Relaxed surfaces of TaMo5Te8H (P31)

Miller indices refer to the conventional cell with roughly a = 10.4 Å, c = 11.9 Å. A slab's termination, or an adsorbate's site, needn't be the most stable one. Unless it was free, the lattice is the bulk crystal's, which may come from another functional.

A (10-11) slab (6 H, 30 Mo, 6 Ta and 48 Te atoms), relaxed in RPBE with the first 45 atoms held:
90
Lattice="10.5503 0 0 5.2752 15.2328 0 0 0 27.8026" pbc="T T F"
Te 5.226 1.967 6.196
Te 10.601 7.058 6.17
Te 5.29 12.104 6.166
Te 8.71 13.786 6.812
Te 8.726 3.547 6.899
Te 3.527 8.651 6.87
Ta 8.163 6.217 7.093
Mo 2.792 1.175 7.213
Mo 13.412 11.306 7.161
Te 12.682 13.954 7.187
Te 2.083 3.826 7.255
Te 7.338 8.88 7.298
Te 10.806 10.685 8.027
Te 0.261 0.518 8.067
Te 5.579 5.566 8.072
Ta 5.18 0.093 8.383
Mo 10.396 5.276 8.404
Mo 5.133 10.415 8.363
Mo 14.971 13.077 8.607
Mo 4.389 2.961 8.682
Mo 9.772 8.022 8.691
H 3.569 1.185 9.007
H 8.797 6.302 8.972
H 14.04 11.341 9.017
Ta 13.075 9.571 9.316
Mo 7.867 14.714 9.333
Mo 7.92 4.559 9.381
Mo 1.908 2.188 9.592
Mo 7.226 7.304 9.642
Mo 12.461 12.439 9.57
Te 6.744 1.942 9.785
Te 12.059 6.919 9.836
Te 6.769 12.076 9.814
Te 10.197 3.664 10.73
Te 4.944 8.779 10.683
Mo 9.51 6.34 10.831
Mo 4.226 11.49 10.832
Te 10.181 13.804 10.757
Mo 4.168 1.295 10.888
Te 3.476 3.949 11.05
Te 14.086 14.127 11.019
Te 8.814 9.007 11.075
Te 1.627 0.41 11.746
Te 6.967 5.516 11.792
Te 12.285 10.595 11.789
Te 5.422 1.595 13.532
Te 10.661 6.629 13.522
Te 5.339 11.74 13.531
Te 3.46 8.225 14.224
Ta 2.865 0.743 14.296
Te 8.861 3.111 14.273
Te 8.771 13.257 14.277
Mo 8.126 5.806 14.406
Mo 13.316 10.913 14.432
Te 7.393 8.45 14.546
Te 12.631 13.579 14.608
Te 2.077 3.409 14.651
Te 5.49 5.214 15.399
Te 10.791 10.248 15.438
Te 0.281 0.082 15.469
Mo 10.402 4.91 15.711
Ta 5.165 9.868 15.674
Mo 10.392 15.02 15.711
Mo 9.68 7.587 15.944
Mo 4.444 2.549 16.006
Mo 14.92 12.702 15.964
H 3.493 0.802 16.224
H 14.074 10.919 16.249
H 8.729 5.82 16.278
Ta 7.711 4.086 16.617
Mo 13.096 9.244 16.659
Mo 7.87 14.309 16.671
Mo 7.196 6.933 16.901
Mo 12.458 11.929 16.903
Mo 1.933 1.801 16.959
Te 12.023 6.596 17.243
Te 6.735 11.672 17.208
Te 6.738 1.437 17.265
Te 10.191 3.259 18.032
Te 10.173 13.385 18.046
Mo 4.186 0.812 18.087
Mo 9.477 5.962 18.079
Te 4.915 8.331 18.072
Mo 4.163 11.024 18.104
Te 8.846 8.572 18.401
Te 14.063 13.636 18.413
Te 3.567 3.437 18.468
Te 1.769 0.052 19.127
Te 7.083 5.138 19.133
Te 12.296 10.233 19.113

A (10-11) slab with C added as an adsorbate (1 C, 6 H, 30 Mo, 6 Ta and 48 Te atoms), relaxed in RPBE with the first 45 atoms held:
91
Lattice="10.5503 0 0 5.2752 15.2328 0 0 0 27.8026" pbc="T T F"
Te 1.8 0.065 6.156
Te 7.102 5.146 6.17
Te 12.315 10.226 6.18
Te 3.595 3.445 6.837
Te 8.865 8.587 6.905
Te 14.088 13.64 6.883
Mo 4.216 0.819 7.208
Mo 9.493 5.977 7.222
Te 4.926 8.328 7.223
Mo 4.18 11.024 7.182
Te 10.198 13.393 7.242
Te 10.22 3.279 7.28
Te 6.762 1.438 8.064
Te 12.036 6.598 8.087
Te 6.749 11.672 8.104
Mo 1.954 1.807 8.332
Mo 7.208 6.947 8.4
Mo 12.475 11.931 8.385
Mo 13.108 9.242 8.639
Mo 7.888 14.306 8.611
Ta 7.747 4.089 8.684
H 8.748 5.834 9.015
H 14.093 10.918 9.029
H 3.514 0.798 9.052
Mo 4.453 2.546 9.303
Mo 14.931 12.701 9.335
Mo 9.686 7.602 9.365
Mo 10.407 4.917 9.613
Ta 5.174 9.857 9.615
Mo 10.402 15.011 9.59
Te 0.29 0.091 9.804
Te 10.798 10.274 9.844
Te 5.505 5.218 9.865
Te 2.071 3.39 10.676
Te 12.64 13.569 10.707
Te 7.414 8.479 10.774
Mo 13.327 10.901 10.836
Mo 8.107 5.82 10.866
Ta 2.859 0.723 10.958
Te 8.772 13.244 11.017
Te 8.855 3.134 11.077
Te 3.473 8.232 11.104
Te 5.414 1.583 11.79
Te 10.656 6.657 11.792
Te 5.317 11.729 11.782
Te 6.918 5.521 13.535
Te 12.275 10.574 13.469
Te 1.659 0.477 13.564
Te 8.709 9.041 14.21
Te 14.046 14.202 14.151
Te 3.527 3.993 14.251
Mo 4.221 1.346 14.408
Mo 9.46 6.374 14.452
Mo 4.172 11.572 14.473
Te 10.056 13.853 14.49
Te 10.192 3.706 14.634
Te 4.865 8.87 14.796
Te 12.002 7.035 15.453
Te 6.645 12.238 15.534
Te 6.804 1.904 15.571
Mo 7.163 7.314 15.647
Mo 12.324 12.57 15.583
Mo 1.952 2.249 15.696
Mo 7.899 4.586 15.949
Ta 12.961 9.7 16.032
Mo 7.877 14.778 15.985
H 13.904 11.479 16.23
H 3.686 1.161 16.288
H 8.761 6.351 16.321
Mo 4.44 2.957 16.617
Mo 9.691 8.098 16.596
Mo 14.811 13.282 16.657
Mo 10.375 5.367 16.908
Ta 10.638 15.145 16.95
Mo 4.945 10.654 17.018
Te 0.266 0.631 17.202
Te 5.539 5.589 17.232
Te 10.651 10.795 17.195
C 12.455 13.624 17.228
Te 2.11 3.885 18.022
Te 7.218 8.955 17.961
Mo 2.809 1.209 18.057
Mo 13.228 11.688 18.113
Ta 8.11 6.317 18.203
Te 8.739 3.661 18.464
Te 8.747 13.837 18.515
Te 3.292 9.016 18.587
Te 5.197 1.973 19.1
Te 10.544 7.157 19.129
Te 12.612 14.524 19.078
Te 5.106 12.404 19.151

A (10-11) slab with C added as an adsorbate (1 C, 6 H, 30 Mo, 6 Ta and 48 Te atoms), relaxed in RPBE with the first 45 atoms held:
91
Lattice="10.5503 0 0 5.2752 15.2328 0 0 0 27.8026" pbc="T T F"
Te 1.8 0.065 6.156
Te 7.102 5.146 6.17
Te 12.315 10.226 6.18
Te 3.595 3.445 6.837
Te 8.865 8.587 6.905
Te 14.088 13.64 6.883
Mo 4.216 0.819 7.208
Mo 9.493 5.977 7.222
Te 4.926 8.328 7.223
Mo 4.18 11.024 7.182
Te 10.198 13.393 7.242
Te 10.22 3.279 7.28
Te 6.762 1.438 8.064
Te 12.036 6.598 8.087
Te 6.749 11.672 8.104
Mo 1.954 1.807 8.332
Mo 7.208 6.947 8.4
Mo 12.475 11.931 8.385
Mo 13.108 9.242 8.639
Mo 7.888 14.306 8.611
Ta 7.747 4.089 8.684
H 8.748 5.834 9.015
H 14.093 10.918 9.029
H 3.514 0.798 9.052
Mo 4.453 2.546 9.303
Mo 14.931 12.701 9.335
Mo 9.686 7.602 9.365
Mo 10.407 4.917 9.613
Ta 5.174 9.857 9.615
Mo 10.402 15.011 9.59
Te 0.29 0.091 9.804
Te 10.798 10.274 9.844
Te 5.505 5.218 9.865
Te 2.071 3.39 10.676
Te 12.64 13.569 10.707
Te 7.414 8.479 10.774
Mo 13.327 10.901 10.836
Mo 8.107 5.82 10.866
Ta 2.859 0.723 10.958
Te 8.772 13.244 11.017
Te 8.855 3.134 11.077
Te 3.473 8.232 11.104
Te 5.414 1.583 11.79
Te 10.656 6.657 11.792
Te 5.317 11.729 11.782
Te 6.953 5.524 13.526
Te 12.289 10.617 13.544
Te 1.665 0.425 13.577
Te 3.532 3.932 14.226
Te 8.813 9.026 14.239
Te 14.1 14.141 14.29
Mo 4.218 1.29 14.407
Mo 9.511 6.337 14.433
Mo 4.249 11.506 14.468
Te 10.204 3.657 14.583
Te 10.175 13.794 14.605
Te 4.963 8.792 14.655
Te 6.78 1.949 15.421
Te 12.069 6.947 15.428
Te 6.792 12.115 15.455
Mo 1.933 2.22 15.693
Mo 7.24 7.305 15.657
Mo 12.497 12.447 15.748
Mo 7.929 4.565 15.92
Ta 13.117 9.592 16.001
Mo 7.899 14.742 15.988
H 3.6 1.212 16.251
H 8.815 6.307 16.305
H 14.083 11.366 16.291
Mo 4.415 2.969 16.623
Mo 9.786 8.023 16.597
Mo 15.005 13.12 16.698
Ta 5.261 0.173 16.929
Mo 10.411 5.291 16.871
Mo 5.162 10.453 16.953
Te 0.255 0.573 17.203
Te 5.58 5.579 17.223
Te 10.829 10.7 17.291
Te 2.106 3.893 18.014
Te 7.364 8.897 18
Mo 2.73 1.219 18.143
Mo 13.428 11.348 18.137
Te 12.785 14.018 18.118
Ta 8.172 6.235 18.189
Te 8.752 3.57 18.414
Te 3.549 8.699 18.462
Te 8.537 13.68 18.561
C 4.391 0.27 18.78
Te 10.618 7.053 19.119
Te 5.299 2.181 19.202
Te 5.305 12.135 19.162

A (10-11) slab with C added as an adsorbate (1 C, 6 H, 30 Mo, 6 Ta and 48 Te atoms), relaxed in RPBE with the first 45 atoms held:
91
Lattice="10.5503 0 0 5.2752 15.2328 0 0 0 27.8026" pbc="T T F"
Te 1.8 0.065 6.156
Te 7.102 5.146 6.17
Te 12.315 10.226 6.18
Te 3.595 3.445 6.837
Te 8.865 8.587 6.905
Te 14.088 13.64 6.883
Mo 4.216 0.819 7.208
Mo 9.493 5.977 7.222
Te 4.926 8.328 7.223
Mo 4.18 11.024 7.182
Te 10.198 13.393 7.242
Te 10.22 3.279 7.28
Te 6.762 1.438 8.064
Te 12.036 6.598 8.087
Te 6.749 11.672 8.104
Mo 1.954 1.807 8.332
Mo 7.208 6.947 8.4
Mo 12.475 11.931 8.385
Mo 13.108 9.242 8.639
Mo 7.888 14.306 8.611
Ta 7.747 4.089 8.684
H 8.748 5.834 9.015
H 14.093 10.918 9.029
H 3.514 0.798 9.052
Mo 4.453 2.546 9.303
Mo 14.931 12.701 9.335
Mo 9.686 7.602 9.365
Mo 10.407 4.917 9.613
Ta 5.174 9.857 9.615
Mo 10.402 15.011 9.59
Te 0.29 0.091 9.804
Te 10.798 10.274 9.844
Te 5.505 5.218 9.865
Te 2.071 3.39 10.676
Te 12.64 13.569 10.707
Te 7.414 8.479 10.774
Mo 13.327 10.901 10.836
Mo 8.107 5.82 10.866
Ta 2.859 0.723 10.958
Te 8.772 13.244 11.017
Te 8.855 3.134 11.077
Te 3.473 8.232 11.104
Te 5.414 1.583 11.79
Te 10.656 6.657 11.792
Te 5.317 11.729 11.782
Te 6.996 5.522 13.54
Te 12.28 10.641 13.547
Te 1.655 0.387 13.569
Te 3.522 3.945 14.246
Te 8.878 9.014 14.245
Te 14.108 14.113 14.293
Mo 4.183 1.285 14.386
Mo 9.557 6.34 14.447
Mo 4.257 11.47 14.478
Te 10.241 3.658 14.582
Te 10.215 13.796 14.58
Te 4.996 8.774 14.673
Te 12.116 6.965 15.42
Te 6.804 12.076 15.445
Te 6.772 1.932 15.493
Mo 1.938 2.19 15.704
Mo 7.288 7.292 15.669
Mo 12.491 12.428 15.735
Mo 7.978 4.555 15.929
Ta 13.16 9.635 15.984
Mo 7.887 14.709 15.984
H 3.597 1.183 16.274
H 8.866 6.298 16.317
H 14.116 11.372 16.295
Mo 4.422 2.946 16.617
Mo 9.817 8.025 16.618
Mo 15.009 13.102 16.676
Ta 5.197 0.097 16.918
Mo 10.466 5.295 16.881
Mo 5.267 10.375 16.967
Te 0.289 0.527 17.245
Te 5.629 5.571 17.246
Te 10.816 10.726 17.276
Te 2.137 3.841 18.033
Te 7.51 8.916 18.032
Mo 2.828 1.194 18.079
Te 12.734 14.023 18.117
Ta 8.208 6.206 18.189
Mo 13.323 11.353 18.186
Te 8.807 3.554 18.413
Te 3.444 8.54 18.548
Te 8.745 13.801 18.518
C 4.43 10.421 18.792
Te 5.272 1.957 19.107
Te 10.657 7.033 19.144
Te 5.459 12.259 19.191

A (10-11) slab with O added as an adsorbate (6 H, 30 Mo, 1 O, 6 Ta and 48 Te atoms), relaxed in RPBE with the first 45 atoms held:
91
Lattice="10.5503 0 0 5.2752 15.2328 0 0 0 27.8026" pbc="T T F"
Te 1.8 0.065 6.156
Te 7.102 5.146 6.17
Te 12.315 10.226 6.18
Te 3.595 3.445 6.837
Te 8.865 8.587 6.905
Te 14.088 13.64 6.883
Mo 4.216 0.819 7.208
Mo 9.493 5.977 7.222
Te 4.926 8.328 7.223
Mo 4.18 11.024 7.182
Te 10.198 13.393 7.242
Te 10.22 3.279 7.28
Te 6.762 1.438 8.064
Te 12.036 6.598 8.087
Te 6.749 11.672 8.104
Mo 1.954 1.807 8.332
Mo 7.208 6.947 8.4
Mo 12.475 11.931 8.385
Mo 13.108 9.242 8.639
Mo 7.888 14.306 8.611
Ta 7.747 4.089 8.684
H 8.748 5.834 9.015
H 14.093 10.918 9.029
H 3.514 0.798 9.052
Mo 4.453 2.546 9.303
Mo 14.931 12.701 9.335
Mo 9.686 7.602 9.365
Mo 10.407 4.917 9.613
Ta 5.174 9.857 9.615
Mo 10.402 15.011 9.59
Te 0.29 0.091 9.804
Te 10.798 10.274 9.844
Te 5.505 5.218 9.865
Te 2.071 3.39 10.676
Te 12.64 13.569 10.707
Te 7.414 8.479 10.774
Mo 13.327 10.901 10.836
Mo 8.107 5.82 10.866
Ta 2.859 0.723 10.958
Te 8.772 13.244 11.017
Te 8.855 3.134 11.077
Te 3.473 8.232 11.104
Te 5.414 1.583 11.79
Te 10.656 6.657 11.792
Te 5.317 11.729 11.782
Te 6.967 5.561 13.508
Te 12.31 10.605 13.542
Te 1.641 0.42 13.571
Te 8.852 9.041 14.216
Te 3.492 4.011 14.262
Te 14.095 14.13 14.295
Mo 4.167 1.342 14.397
Mo 9.518 6.373 14.412
Mo 4.252 11.503 14.475
Te 10.204 3.7 14.578
Te 10.203 13.847 14.601
Te 4.978 8.78 14.68
Te 12.052 6.958 15.389
Te 6.744 2.016 15.487
Te 6.791 12.103 15.513
Mo 1.914 2.234 15.692
Mo 7.266 7.325 15.689
Mo 12.48 12.457 15.75
Mo 7.932 4.63 15.935
Ta 13.083 9.586 16.018
Mo 7.88 14.759 15.99
H 3.576 1.237 16.286
H 8.83 6.337 16.284
H 14.057 11.362 16.293
Mo 4.403 3.007 16.63
Mo 9.74 8.042 16.617
Mo 14.991 13.097 16.712
Ta 5.193 0.158 16.941
Mo 10.378 5.349 16.882
Mo 5.136 10.427 16.966
Te 0.262 0.565 17.226
Te 5.62 5.637 17.212
Te 10.818 10.713 17.295
Te 2.096 3.913 18.007
Te 7.442 8.915 18.013
Mo 2.788 1.25 18.078
Mo 13.419 11.346 18.148
Te 12.705 14 18.122
Te 8.754 3.635 18.381
Te 3.526 8.683 18.464
Te 8.722 13.871 18.522
Ta 7.868 6.226 18.92
Te 5.218 2.025 19.122
Te 10.545 7.057 19.095
Te 5.306 12.118 19.153
O 7.279 6.145 20.554

A (10-11) slab (6 H, 30 Mo, 6 Ta and 48 Te atoms), relaxed in RPBE with the first 45 atoms held:
90
Lattice="10.5503 0 0 5.2752 15.2328 0 0 0 27.8026" pbc="T T F"
Te 1.8 0.065 6.156
Te 7.102 5.146 6.17
Te 12.315 10.226 6.18
Te 3.595 3.445 6.837
Te 8.865 8.587 6.905
Te 14.088 13.64 6.883
Mo 4.216 0.819 7.208
Mo 9.493 5.977 7.222
Te 4.926 8.328 7.223
Mo 4.18 11.024 7.182
Te 10.198 13.393 7.242
Te 10.22 3.279 7.28
Te 6.762 1.438 8.064
Te 12.036 6.598 8.087
Te 6.749 11.672 8.104
Mo 1.954 1.807 8.332
Mo 7.208 6.947 8.4
Mo 12.475 11.931 8.385
Mo 13.108 9.242 8.639
Mo 7.888 14.306 8.611
Ta 7.747 4.089 8.684
H 8.748 5.834 9.015
H 14.093 10.918 9.029
H 3.514 0.798 9.052
Mo 4.453 2.546 9.303
Mo 14.931 12.701 9.335
Mo 9.686 7.602 9.365
Mo 10.407 4.917 9.613
Ta 5.174 9.857 9.615
Mo 10.402 15.011 9.59
Te 0.29 0.091 9.804
Te 10.798 10.274 9.844
Te 5.505 5.218 9.865
Te 2.071 3.39 10.676
Te 12.64 13.569 10.707
Te 7.414 8.479 10.774
Mo 13.327 10.901 10.836
Mo 8.107 5.82 10.866
Ta 2.859 0.723 10.958
Te 8.772 13.244 11.017
Te 8.855 3.134 11.077
Te 3.473 8.232 11.104
Te 5.414 1.583 11.79
Te 10.656 6.657 11.792
Te 5.317 11.729 11.782
Te 6.967 5.526 13.538
Te 12.307 10.618 13.546
Te 1.665 0.408 13.575
Te 3.533 3.965 14.241
Te 8.834 9.032 14.247
Te 14.106 14.13 14.292
Mo 4.2 1.305 14.388
Mo 9.53 6.342 14.434
Mo 4.263 11.501 14.468
Te 10.231 3.657 14.583
Te 10.22 13.809 14.588
Te 4.981 8.78 14.661
Te 12.098 6.946 15.411
Te 6.787 1.948 15.479
Te 6.81 12.106 15.469
Mo 1.957 2.208 15.708
Mo 7.265 7.31 15.667
Mo 12.501 12.451 15.759
Mo 7.96 4.568 15.925
Ta 13.112 9.591 16.003
Mo 7.908 14.735 15.987
H 3.624 1.204 16.282
H 8.85 6.314 16.308
H 14.092 11.356 16.289
Mo 4.446 2.976 16.607
Mo 9.827 8.029 16.596
Mo 15.017 13.096 16.699
Ta 5.233 0.117 16.929
Mo 10.452 5.291 16.87
Mo 5.186 10.44 16.946
Te 0.31 0.545 17.25
Te 5.635 5.575 17.254
Te 10.856 10.692 17.317
Te 2.145 3.861 18.031
Te 7.399 8.897 18.004
Mo 2.846 1.207 18.084
Te 12.737 13.978 18.132
Ta 8.228 6.234 18.199
Mo 13.471 11.326 18.154
Te 8.792 3.565 18.399
Te 3.583 8.67 18.442
Te 8.76 13.819 18.507
Te 5.287 1.997 19.096
Te 10.673 7.067 19.11
Te 5.353 12.13 19.137
